Relaxed surfaces of NaPd3MgHg4 (P6/mmm)

Miller indices refer to the conventional cell with roughly a = 5.5 Å, c = 7.4 Å. A slab's termination, or an adsorbate's site, needn't be the most stable one. Unless it was free, the lattice is the bulk crystal's, which may come from another functional.

A (0001) slab (16 Hg, 4 Mg, 4 Na and 12 Pd atoms), relaxed in r2SCAN with the first 10 atoms held:
36
Lattice="5.5268 0 0 0 9.5728 0 0 0 29.5942" pbc="T T F"
Hg 2.763 1.595 13.395
Hg 0 3.191 13.395
Hg 0 6.382 13.395
Hg 2.763 7.977 13.395
Na 0 0 14.797
Na 2.763 4.786 14.797
Hg 2.763 1.595 16.199
Hg 0 3.191 16.199
Hg 0 6.382 16.199
Hg 2.763 7.977 16.199
Na 0 0 7.846
Hg 2.763 1.605 8.759
Hg 0 3.187 8.765
Hg 0 6.386 8.765
Hg 2.763 7.968 8.759
Mg 2.763 4.786 10.953
Pd 2.763 0 11.118
Pd 1.379 2.388 11.112
Pd 4.148 2.388 11.112
Pd 0 4.786 11.098
Pd 1.379 7.184 11.112
Pd 4.148 7.184 11.112
Mg 0 0 11.268
Mg 2.763 4.786 18.326
Pd 2.763 0 18.497
Pd 1.385 2.398 18.482
Pd 4.142 2.398 18.482
Pd 0 4.786 18.476
Pd 1.385 7.175 18.482
Pd 4.142 7.175 18.482
Mg 0 0 18.641
Hg 2.763 1.6 20.83
Hg 0 3.181 20.835
Hg 0 6.391 20.835
Hg 2.763 7.973 20.83
Na 2.763 4.786 21.748

A (0001) slab (8 Hg, 2 Mg, 2 Na and 6 Pd atoms), relaxed in r2SCAN with the first 5 atoms held:
18
Lattice="5.5268 0 0 -2.7634 4.7864 0 0 0 28.1923" pbc="T T F"
Hg 2.763 1.595 13.395
Hg 0 3.191 13.395
Na 0 0 14.797
Hg 2.763 1.595 16.199
Hg 0 3.191 16.199
Na 0 0 7.879
Hg 2.763 1.595 8.748
Hg 0 3.191 8.748
Pd 2.763 0 11.104
Pd -1.382 2.393 11.104
Pd 1.382 2.393 11.104
Mg 0 0 11.264
Pd 2.763 0 18.476
Pd -1.382 2.393 18.476
Pd 1.382 2.393 18.476
Mg 0 0 18.605
Hg 2.763 1.595 20.819
Hg 0 3.191 20.819
